Relaxed structures: Ia-3 La2O3(110) on R-3m KTbS2(10-11)

2 cells of La2O3(110) on 6 of KTbS2(10-11), with [1-11] along [2-31-1]; the film is strained by +1.6% and −3.2% in the plane and +0.8% along its normal. The learned potential PET-MAD placed the film on the substrate, for up to three pairs of terminations. DFT then relaxed up to 6 Å on each side of the interface, with the rest of the substrate held and the rest of the film rigid, and the same atoms of each slab alone.

The strained slab of Ia-3 La2O3(110) alone (80 La and 120 O atoms), relaxed in r2SCAN+rVV10:
200
Lattice="-6.0574 -7.3692 0 12.1148 -14.7384 0 0 0 32" pbc="T T F"
O 7.154 -16.776 6.85
La 3.875 -10.613 6.795
La -5.211 -6.929 6.795
O 4.126 -5.722 6.85
O 3.692 -18.29 6.877
O 0.664 -7.236 6.877
La 9.006 -15.553 7.024
La -0.08 -11.868 7.024
La 7.495 -10.11 7.038
O 5.436 -8.92 6.996
La -1.59 -6.426 7.037
O -3.649 -5.235 6.996
O 2.187 -12.169 7.057
O -0.841 -1.115 7.057
La 4.88 -16.324 7.24
La 1.852 -5.27 7.239
O 2.608 -15.582 7.301
O 5.667 -11.801 7.262
O -3.419 -8.116 7.261
O -0.421 -4.528 7.3
La 7.584 -18.534 8.576
O 8.541 -13.937 8.568
O -0.545 -10.252 8.568
La 4.556 -7.48 8.576
O 6.12 -20.567 8.665
O 3.092 -9.513 8.665
La 2.524 -13.859 8.826
La -0.505 -2.806 8.825
La 3.967 -19.421 8.924
O 9.24 -16.851 8.912
O 4.826 -14.588 8.886
O 0.154 -13.166 8.913
La 0.938 -8.367 8.924
O 1.798 -3.534 8.886
O 5.416 -17.533 9.21
La 6.426 -12.921 9.216
O 7.884 -10.923 9.209
La -2.66 -9.236 9.215
O -1.202 -7.238 9.208
O 2.388 -6.479 9.21
La 9.093 -15.252 10.726
La 0.007 -11.567 10.726
O 8.163 -19.517 10.765
O 2.659 -15.385 10.791
O 5.134 -8.463 10.765
O -0.369 -4.331 10.79
La 6.531 -21.373 10.937
O 2.326 -12.37 10.854
La 3.503 -10.32 10.937
O -0.703 -1.317 10.854
La 4.978 -15.894 10.969
O 5.523 -11.617 11.05
O -3.563 -7.932 11.05
La 1.95 -4.84 10.969
O 6.863 -14.442 11.142
O 10.23 -13.221 11.098
O -2.223 -10.757 11.142
O 1.144 -9.536 11.098
La 7.155 -9.742 11.187
La -1.931 -6.057 11.187
O 5.543 -17.518 12.66
La 2.265 -13.878 12.728
O 2.515 -6.464 12.66
La -0.763 -2.824 12.728
O 9.087 -16.482 12.759
O 0.001 -12.797 12.759
O 7.988 -11.286 12.858
O -1.098 -7.602 12.858
La 7.763 -18.478 12.966
La 6.249 -12.953 12.963
La -2.837 -9.268 12.963
La 4.734 -7.425 12.966
O 4.513 -14.618 13.066
O 1.484 -3.564 13.066
O 6.441 -20.471 13.172
La 4.176 -19.398 13.201
O 3.412 -9.417 13.172
La 1.147 -8.344 13.201
O 0.899 -15.754 13.271
O -2.13 -4.7 13.271
La 5.331 -16.141 14.744
La 2.303 -5.087 14.744
O 2.256 -12.725 14.848
O 5.645 -11.481 14.808
O -3.441 -7.796 14.808
O -0.772 -1.671 14.848
O 6.955 -14.285 14.899
O -2.131 -10.6 14.899
La 8.998 -15.568 14.998
La -0.088 -11.883 14.998
La 7.503 -10.001 14.974
La -1.584 -6.317 14.974
O 3.771 -17.865 15.138
O 7.35 -17.403 15.145
O 10.169 -13.52 15.073
O 1.083 -9.835 15.073
O 0.742 -6.811 15.138
O 4.322 -6.349 15.145
La 3.421 -10.671 15.228
La -5.665 -6.987 15.228
O 0.987 -15.757 16.698
La 6.044 -13.007 16.747
La -3.042 -9.322 16.747
O -2.042 -4.703 16.698
O 4.603 -15.02 16.771
O 1.574 -3.967 16.771
O 6.314 -20.069 16.945
O 3.286 -9.015 16.945
La 3.979 -19.405 17.005
La 2.461 -13.872 17.006
La 0.95 -8.351 17.005
La -0.567 -2.818 17.006
O 7.703 -11.371 17.063
O -1.383 -7.687 17.063
O 9.405 -16.41 17.235
O 0.319 -12.726 17.235
La 7.967 -18.423 17.26
O 3.939 -11.995 17.312
O -5.147 -8.31 17.312
La 4.938 -7.369 17.26
La 7.563 -9.709 18.777
La -1.523 -6.024 18.777
O 3.85 -17.912 18.931
O 6.659 -14.022 18.865
O 10.244 -13.57 18.869
O -2.427 -10.337 18.865
O 1.158 -9.885 18.869
O 0.822 -6.858 18.931
La 6.513 -21.433 19.035
La 5.013 -15.86 19.009
La 3.484 -10.38 19.035
La 1.984 -4.806 19.009
O 7.056 -17.144 19.107
O 4.027 -6.09 19.107
O 2.674 -15.029 19.161
O 5.34 -8.898 19.196
O -3.746 -5.213 19.196
O -0.355 -3.975 19.161
La 8.679 -15.292 19.267
La -0.407 -11.607 19.267
O 4.006 -12.016 20.714
O -5.08 -8.332 20.714
La 9.834 -12.039 20.794
O 7.563 -10.978 20.797
La 0.748 -8.355 20.794
O -1.523 -7.294 20.797
La 7.75 -18.462 21.018
O 9.504 -16.8 20.956
O 0.418 -13.115 20.956
La 6.255 -12.971 21.027
La -2.831 -9.286 21.027
La 4.722 -7.408 21.018
O 6.015 -20.138 21.102
O 2.986 -9.084 21.102
La 2.658 -13.868 21.235
La -0.37 -2.815 21.235
O 4.913 -14.952 21.256
O 8.476 -13.931 21.338
O -0.61 -10.247 21.338
O 1.884 -3.898 21.256
La 3.783 -10.575 22.798
La -5.303 -6.89 22.798
O 3.76 -18.172 22.869
O 7.159 -17.017 22.906
O 5.408 -8.753 22.912
O 0.731 -7.119 22.869
O 4.13 -5.963 22.906
O -3.678 -5.069 22.912
La 7.462 -10.01 23.025
La -1.624 -6.325 23.025
La 8.999 -15.532 23.128
La -0.087 -11.847 23.128
O 2.588 -15.31 23.214
O 5.845 -11.874 23.186
O -3.241 -8.19 23.186
O -0.441 -4.256 23.214
O 2.284 -12.386 23.258
O -0.745 -1.332 23.258
La 4.971 -16.116 23.43
La 1.942 -5.063 23.43
O 5.983 -20.455 24.611
O 8.367 -13.794 24.574
O -0.719 -10.11 24.574
O 2.954 -9.401 24.611
La 7.462 -18.52 24.736
La 4.434 -7.466 24.736
La 3.95 -19.313 24.891
La 2.426 -13.874 24.949
La 0.921 -8.26 24.891
La -0.603 -2.821 24.949
O 9.313 -17.162 25.037
O 4.721 -14.281 25.01
O 0.227 -13.477 25.037
O 1.692 -3.227 25.01
O 7.827 -10.9 25.144
O -1.259 -7.216 25.144
O 5.438 -17.568 25.198
La 6.479 -12.799 25.197
La -2.607 -9.114 25.197
O 2.41 -6.514 25.198

The interface (36 K, 80 La, 120 O, 72 S and 36 Tb atoms), relaxed in r2SCAN+rVV10:
344
Lattice="-6.0574 -7.3692 0 12.1148 -14.7384 0 0 0 53.76" pbc="T T F"
K 8.052 -17.778 6.538
K -2.043 -10.409 6.538
K 6.033 -10.409 6.538
S 1.984 -15.661 7.413
S 10.061 -15.661 7.413
S 6.093 -15.597 7.372
S -0.035 -8.292 7.413
S -4.002 -8.228 7.372
S 4.074 -8.228 7.372
Tb 6.042 -21.696 8.44
Tb 4.023 -14.327 8.44
Tb 2.004 -6.958 8.44
Tb 0.014 -14.25 8.489
Tb 8.091 -14.25 8.489
Tb -2.005 -6.88 8.489
S 2.039 -12.525 9.226
S 6.038 -12.463 9.166
S 10.116 -12.525 9.226
S 0.02 -5.156 9.226
S -4.058 -5.093 9.166
S 4.019 -5.093 9.166
K 6.016 -17.552 9.92
K 0.043 -10.199 9.94
K 3.996 -10.183 9.92
K 8.12 -10.199 9.94
K -1.976 -2.83 9.94
K 1.977 -2.814 9.92
S 4.049 -15.237 10.925
S 8.066 -15.236 10.936
S -2.03 -7.867 10.936
S 2.03 -7.867 10.925
S 6.047 -7.867 10.936
S 0.011 -0.498 10.925
Tb 2.023 -13.528 11.765
Tb 6.055 -13.51 11.757
Tb 10.1 -13.528 11.765
Tb 0.004 -6.159 11.765
Tb -4.04 -6.141 11.757
Tb 4.036 -6.141 11.757
S 6.057 -19.257 12.671
S 0 -11.888 12.671
S 4.038 -11.888 12.671
S 8.077 -11.888 12.671
S -2.019 -4.519 12.671
S 2.019 -4.519 12.671
K 4.038 -16.951 13.482
K 8.076 -16.951 13.482
K -2.019 -9.582 13.482
K 2.019 -9.582 13.482
K 6.057 -9.582 13.482
K 0 -2.213 13.482
S 2.019 -14.645 14.293
S 6.057 -14.645 14.293
S 10.096 -14.645 14.293
S -4.038 -7.276 14.293
S 0 -7.276 14.293
S 4.038 -7.276 14.293
Tb 6.057 -20.359 15.209
Tb 0 -12.99 15.209
Tb 4.038 -12.99 15.209
Tb 8.076 -12.99 15.209
Tb -2.019 -5.621 15.209
Tb 2.019 -5.621 15.209
S 4.038 -18.704 16.124
S 8.076 -18.704 16.124
S -2.019 -11.335 16.124
S 2.019 -11.335 16.124
S 6.057 -11.335 16.124
S 0 -3.966 16.124
K 2.019 -16.398 16.935
K 6.057 -16.398 16.935
K 10.096 -16.398 16.935
K -4.038 -9.029 16.935
K 0 -9.029 16.935
K 4.038 -9.029 16.935
S 6.057 -21.461 17.747
S 0 -14.092 17.747
S 4.038 -14.092 17.747
S 8.076 -14.092 17.747
S -2.019 -6.723 17.747
S 2.019 -6.723 17.747
Tb 2.019 -12.437 18.662
Tb 6.057 -12.437 18.662
Tb 10.096 -12.437 18.662
Tb -4.038 -5.068 18.662
Tb 0 -5.068 18.662
Tb 4.038 -5.068 18.662
S 6.057 -18.151 19.577
S 0 -10.782 19.577
S 4.038 -10.782 19.577
S 8.077 -10.782 19.577
S -2.019 -3.413 19.577
S 2.019 -3.413 19.577
K 4.038 -15.845 20.389
K 8.076 -15.845 20.389
K -2.019 -8.476 20.389
K 2.019 -8.476 20.389
K 6.057 -8.476 20.389
K 0 -1.107 20.389
S 2.019 -13.539 21.2
S 6.057 -13.539 21.2
S 10.096 -13.539 21.2
S -4.038 -6.17 21.2
S 0 -6.17 21.2
S 4.038 -6.17 21.2
Tb 6.103 -19.299 22.045
Tb -0.026 -11.901 22.139
Tb 4.011 -11.894 22.113
Tb 8.053 -11.932 22.053
Tb -1.939 -4.487 22.159
Tb 1.977 -4.498 22.22
S 4.013 -17.587 22.87
S 8.066 -17.555 22.883
S -1.991 -10.195 23.025
S 2.024 -10.184 23.034
S 6.044 -10.217 23.035
S 0.018 -2.859 23.02
K 10.212 -15.262 23.749
K 5.989 -15.281 23.792
K -4.037 -7.879 23.785
K 2.057 -15.307 23.867
K 0.019 -7.759 24.043
K 3.989 -7.84 24.063
S 8.065 -13.104 24.53
S 6.132 -20.366 24.624
S 3.962 -13.007 24.675
S 0.009 -12.907 24.787
S -2.005 -5.491 24.796
S 2.041 -5.475 24.924
Tb 4.073 -18.732 25.193
Tb 8.072 -18.492 25.332
Tb 6.027 -11.397 25.416
Tb -2.059 -11.059 25.549
Tb 2.034 -11.138 25.516
Tb -0.049 -3.746 26.126
S 5.924 -17.138 26.21
S 9.896 -16.812 26.198
S -4.036 -9.435 26.335
S 8.159 -10.227 26.5
S 0.05 -9.649 26.483
S 4.159 -9.925 26.664
K 0.854 -15.095 26.946
K 7.608 -14.788 27.21
K -3.163 -6.661 27.361
O -0.238 -3.641 28.29
O 8.269 -19.296 28.707
O 6.437 -12.979 28.724
La 3.24 -7.151 28.675
O 2.554 -14.192 28.839
La 6.182 -18.108 28.959
La 9.716 -17.316 29.04
O 5.453 -7.798 29.014
La 4.128 -12.509 29.147
La 8.185 -11.55 29.138
La -0.597 -8.32 29.066
O 1.007 -6.643 29.139
O 4.218 -5.196 29.211
La 1.103 -1.678 29.223
O 2 -11.417 29.315
O -2.665 -9.105 29.298
O 7.514 -16.35 29.423
O 11.03 -15.473 29.439
O 4.032 -17.569 29.5
La 0.54 -13.181 29.53
La 0.084 -4.996 30.541
La 3.084 -15.762 30.642
O 8.795 -13.116 30.755
O 3.164 -8.153 30.799
O -1.487 -6.751 30.796
O 6.232 -19.363 30.925
La 6.949 -14.574 30.919
La -2.249 -10.908 30.909
O 7.49 -10.288 30.886
O -0.233 -9.625 30.875
O 4.646 -14.04 31.008
La 5.475 -8.986 31.024
La -3.6 -5.469 31.004
O 1.462 -3.117 31.04
O 4.34 -11.085 31.105
O -4.814 -7.466 31.104
O -1.932 -3.683 31.106
La 11.031 -14.002 31.226
O 1.081 -14.57 31.343
La 2.056 -10.215 31.287
O -1.67 -12.529 32.649
O 7.409 -16.216 32.664
O 0.739 -5.916 32.726
O 3.79 -16.922 32.775
La 8.425 -11.573 32.763
La -0.699 -7.941 32.759
La 5.927 -18.104 32.987
O 11.145 -15.62 32.968
O 6.762 -13.255 33.03
La 4.42 -12.597 32.985
O 2.09 -11.922 32.958
O -2.387 -9.582 33.041
La -4.72 -8.945 32.995
La 2.889 -7.014 32.974
O 8.089 -19.271 33.236
La 9.511 -17.285 33.23
O 4.424 -19.974 33.326
La 0.41 -13.561 33.348
O 1.408 -8.894 33.347
O 4.988 -8.196 33.277
La 6.888 -14.917 34.774
La -2.198 -11.233 34.774
O 4.544 -14.083 34.928
O 4.208 -11.056 34.866
O 7.792 -10.604 34.862
O -4.878 -7.372 34.866
O -1.294 -6.919 34.862
O 1.515 -3.029 34.928
La 3.381 -16.135 35.006
La 10.967 -14.246 35.032
La 1.881 -10.562 35.032
La 0.353 -5.081 35.006
O 1.338 -14.851 35.104
O -1.69 -3.798 35.104
O 5.721 -16.966 35.158
O 9.111 -15.728 35.193
O 0.025 -12.043 35.193
O 2.692 -5.913 35.158
La 5.773 -9.334 35.264
La -3.313 -5.65 35.264
O 4.365 -20.004 36.736
O 1.336 -8.95 36.736
O 6.878 -13.671 36.835
La 4.614 -12.59 36.804
O -2.208 -9.986 36.835
La -4.472 -8.905 36.804
O 7.978 -18.866 36.934
O 4.949 -7.812 36.934
La 9.717 -17.2 37.038
La 0.631 -13.515 37.038
La 8.203 -11.674 37.042
La -0.883 -7.99 37.042
O 11.453 -15.535 37.142
O 2.367 -11.85 37.142
O 3.468 -17.051 37.248
O 0.439 -5.997 37.248
La 5.733 -18.124 37.277
O 5.981 -10.714 37.347
La 2.704 -7.07 37.277
O -3.105 -7.029 37.347
La 10.634 -14.012 38.82
La 1.548 -10.327 38.82
O 1.235 -14.987 38.884
O 4.624 -13.743 38.924
O -1.794 -3.933 38.884
O 1.595 -2.689 38.924
O 9.011 -15.868 38.974
O -0.076 -12.183 38.974
La 5.435 -9.098 39.05
La -3.651 -5.413 39.05
O 5.797 -16.633 39.149
La 6.968 -14.585 39.074
La -2.118 -10.9 39.074
O 2.768 -5.579 39.149
O 6.137 -19.657 39.214
O 8.616 -12.75 39.221
O -0.471 -9.065 39.221
O 3.109 -8.603 39.214
La 3.459 -15.797 39.304
La 0.43 -4.743 39.304
La 9.922 -17.146 40.822
O 11.363 -15.132 40.847
La 0.836 -13.461 40.822
O 2.277 -11.448 40.847
O 5.893 -10.711 40.773
O -3.193 -7.027 40.773
O 3.594 -17.453 41.021
O 0.565 -6.4 41.021
O 8.263 -18.781 41.139
La 5.93 -18.117 41.081
La 4.419 -12.596 41.082
La -4.668 -8.912 41.082
O 5.235 -7.727 41.139
La 2.901 -7.063 41.081
O 6.561 -13.743 41.312
La 7.999 -11.73 41.335
O -2.525 -10.058 41.312
La -1.087 -8.045 41.335
O 2.941 -14.474 41.388
O -0.088 -3.42 41.388
La 5.386 -9.415 42.848
La -3.7 -5.73 42.848
O 5.72 -16.567 42.922
O 9.274 -16.096 42.905
O 0.188 -12.412 42.905
O 2.691 -5.513 42.922
O 6.047 -19.615 42.972
O 3.018 -8.561 42.972
La 3.377 -16.093 43.092
La 10.955 -14.291 43.056
La 1.869 -10.606 43.056
La 0.348 -5.04 43.092
O 8.915 -13.016 43.155
O -0.171 -9.332 43.155
La 7.281 -14.836 43.289
O 4.218 -11.464 43.256
La -1.805 -11.151 43.289
O 7.609 -10.218 43.26
O -4.869 -7.78 43.256
O -1.477 -6.534 43.26
O 8.347 -19.163 44.839
La 6.074 -18.108 44.843
O 2.814 -14.468 44.818
O 5.318 -8.109 44.839
La 3.046 -7.054 44.843
O -0.214 -3.414 44.818
La 9.693 -17.183 45.087
La 0.607 -13.499 45.087
O 6.512 -13.379 45.064
O -2.574 -9.695 45.064
O 3.879 -17.299 45.206
La 8.265 -11.656 45.188
La -0.821 -7.972 45.188
O 0.85 -6.246 45.206
O 11.026 -15.177 45.312
O 1.94 -11.493 45.312
La 4.251 -12.582 45.435
La 1.222 -1.528 45.435
O 7.457 -16.227 45.469
O -1.629 -12.543 45.469
O 7.359 -10.157 46.657
O -1.728 -6.473 46.657
O 6.039 -19.397 46.813
La 2.935 -15.758 46.799
O 3.01 -8.343 46.813
La -0.093 -4.704 46.799
O 8.82 -13.333 46.937
O -0.266 -9.648 46.937
La 6.942 -14.623 46.994
La -2.144 -10.939 46.994
La 5.421 -9.012 46.991
La -3.666 -5.328 46.991
O 0.946 -14.575 47.147
O 4.162 -11.013 47.102
O -4.925 -7.329 47.102
O -2.082 -3.522 47.147
O 4.743 -14.344 47.161
La 11.061 -13.932 47.239
La 1.975 -10.248 47.239
O 1.714 -3.291 47.161

The strained slab of Ia-3 La2O3(110) alone (80 La and 120 O atoms), relaxed in r2SCAN+rVV10:
200
Lattice="-6.0574 -7.3692 0 12.1148 -14.7384 0 0 0 32" pbc="T T F"
O 2.786 -14.397 6.748
O -0.243 -3.344 6.748
O 8.314 -19.199 6.823
La 6.22 -18.18 6.84
O 5.285 -8.145 6.823
La 3.191 -7.126 6.84
La 9.74 -17.266 7.046
La 0.654 -13.581 7.046
O 6.419 -13.029 6.953
La 8.204 -11.694 7.047
O -2.667 -9.345 6.953
La -0.882 -8.01 7.047
O 3.979 -17.61 7.11
O 0.95 -6.557 7.11
La 4.145 -12.632 7.227
La 1.116 -1.579 7.227
O 10.997 -15.321 7.307
O 1.911 -11.636 7.307
O 7.415 -16.43 7.415
O 4.386 -5.376 7.415
La 3.116 -15.889 8.555
La 0.087 -4.836 8.555
O 8.807 -13.099 8.716
O -0.279 -9.415 8.717
O 6.157 -19.282 8.828
La 6.934 -14.596 8.845
La -2.152 -10.912 8.845
O 7.526 -10.37 8.771
O 3.128 -8.228 8.828
O -1.56 -6.686 8.771
O 4.603 -14.108 9.047
La 5.457 -9.075 8.97
La -3.629 -5.39 8.97
O 1.574 -3.054 9.047
O 1.045 -14.629 9.111
O 4.267 -11.114 9.088
O -4.819 -7.43 9.088
O -1.984 -3.575 9.111
La 11.028 -13.986 9.197
La 1.942 -10.302 9.197
O 3.779 -16.958 10.714
O 7.401 -16.213 10.655
O -1.685 -12.529 10.655
La 8.406 -11.599 10.725
La -0.68 -7.914 10.725
O 0.75 -5.905 10.714
O 11.156 -15.616 10.927
O 2.07 -11.931 10.927
La 5.924 -18.091 10.965
O 6.749 -13.257 10.993
La 4.402 -12.612 10.973
O -2.337 -9.573 10.993
La -4.684 -8.928 10.973
La 2.895 -7.037 10.965
O 8.052 -19.255 11.216
La 9.497 -17.258 11.223
La 0.411 -13.573 11.223
O 5.023 -8.202 11.216
O 4.415 -19.98 11.286
O 1.387 -8.926 11.286
La 6.885 -14.915 12.735
La -2.201 -11.231 12.735
O 4.205 -11.054 12.827
O 7.789 -10.602 12.823
O -4.881 -7.37 12.827
O -1.297 -6.917 12.823
O 4.541 -14.081 12.889
O 1.512 -3.027 12.889
La 3.378 -16.133 12.967
La 10.964 -14.244 12.993
La 1.878 -10.56 12.993
La 0.35 -5.079 12.967
O 5.718 -16.964 13.119
O 1.335 -14.849 13.065
O 2.689 -5.911 13.119
O -1.693 -3.796 13.065
O 9.108 -15.726 13.154
O 0.022 -12.041 13.154
La 5.77 -9.332 13.225
La -3.316 -5.648 13.225
O 4.362 -20.002 14.697
O 1.333 -8.948 14.697
O 6.875 -13.669 14.796
La 4.611 -12.588 14.765
O -2.211 -9.985 14.796
La -4.475 -8.903 14.765
O 7.975 -18.864 14.895
O 4.946 -7.811 14.895
La 9.714 -17.198 14.999
La 0.628 -13.513 14.999
La 8.2 -11.672 15.003
La -0.886 -7.988 15.003
O 11.45 -15.533 15.103
O 2.364 -11.848 15.103
La 5.73 -18.122 15.238
O 3.465 -17.049 15.209
La 2.701 -7.068 15.238
O 0.436 -5.995 15.209
O 5.978 -10.712 15.308
O -3.108 -7.027 15.308
O 1.232 -14.985 16.845
La 10.632 -14.01 16.781
La 1.545 -10.325 16.781
O -1.797 -3.931 16.845
O 9.008 -15.866 16.936
O 4.621 -13.741 16.885
O -0.079 -12.181 16.936
O 1.592 -2.687 16.885
La 6.965 -14.583 17.035
La -2.121 -10.898 17.035
La 5.432 -9.095 17.011
La -3.654 -5.411 17.011
O 5.794 -16.631 17.11
O 2.765 -5.577 17.11
O 6.134 -19.655 17.175
O 8.613 -12.748 17.182
O -0.474 -9.063 17.182
O 3.106 -8.601 17.175
La 3.456 -15.795 17.265
La 0.427 -4.741 17.265
O 5.89 -10.709 18.734
O -3.196 -7.025 18.734
La 9.919 -17.144 18.784
O 11.36 -15.13 18.808
La 0.833 -13.46 18.784
O 2.274 -11.446 18.808
La 5.927 -18.115 19.042
O 3.591 -17.451 18.982
La 4.415 -12.594 19.043
La -4.671 -8.91 19.043
La 2.898 -7.061 19.042
O 0.562 -6.398 18.982
O 8.26 -18.779 19.1
O 5.232 -7.725 19.1
O 2.938 -14.472 19.349
O 6.558 -13.741 19.272
La 7.996 -11.728 19.297
O -2.529 -10.056 19.272
La -1.09 -8.043 19.297
O -0.091 -3.418 19.349
La 5.383 -9.413 20.809
La -3.703 -5.728 20.809
O 6.044 -19.613 20.933
O 5.717 -16.565 20.883
O 9.271 -16.094 20.866
O 0.185 -12.41 20.866
O 3.015 -8.559 20.933
O 2.688 -5.511 20.883
La 10.952 -14.289 21.017
La 1.866 -10.604 21.017
La 3.374 -16.091 21.053
O 8.912 -13.014 21.116
O -0.174 -9.33 21.116
La 0.345 -5.037 21.053
O 4.215 -11.462 21.217
O 7.606 -10.216 21.221
O -4.872 -7.778 21.217
O -1.48 -6.532 21.221
La 7.278 -14.834 21.25
La -1.808 -11.149 21.25
O 8.344 -19.161 22.8
La 6.071 -18.106 22.804
O 2.811 -14.466 22.779
O 5.315 -8.107 22.8
La 3.043 -7.052 22.804
O -0.217 -3.412 22.779
La 9.69 -17.181 23.048
La 0.604 -13.497 23.048
O 6.509 -13.377 23.025
O -2.577 -9.693 23.025
La 8.262 -11.655 23.148
La -0.824 -7.97 23.148
O 3.876 -17.297 23.167
O 0.847 -6.244 23.167
O 11.023 -15.175 23.273
O 1.937 -11.491 23.273
O 7.454 -16.225 23.43
La 4.248 -12.58 23.396
O -1.632 -12.541 23.43
La 1.219 -1.526 23.396
O 7.356 -10.155 24.618
O -1.731 -6.471 24.618
O 6.036 -19.395 24.774
La 2.932 -15.756 24.76
O 3.007 -8.341 24.774
La -0.096 -4.702 24.76
O 8.817 -13.331 24.898
O -0.269 -9.646 24.898
La 6.939 -14.621 24.955
La -2.147 -10.937 24.955
La 5.418 -9.01 24.952
La -3.668 -5.325 24.952
O 0.943 -14.573 25.108
O 4.74 -14.342 25.122
O 4.159 -11.011 25.063
O -4.928 -7.327 25.063
O -2.085 -3.52 25.108
O 1.711 -3.288 25.122
La 11.058 -13.93 25.2
La 1.972 -10.246 25.2
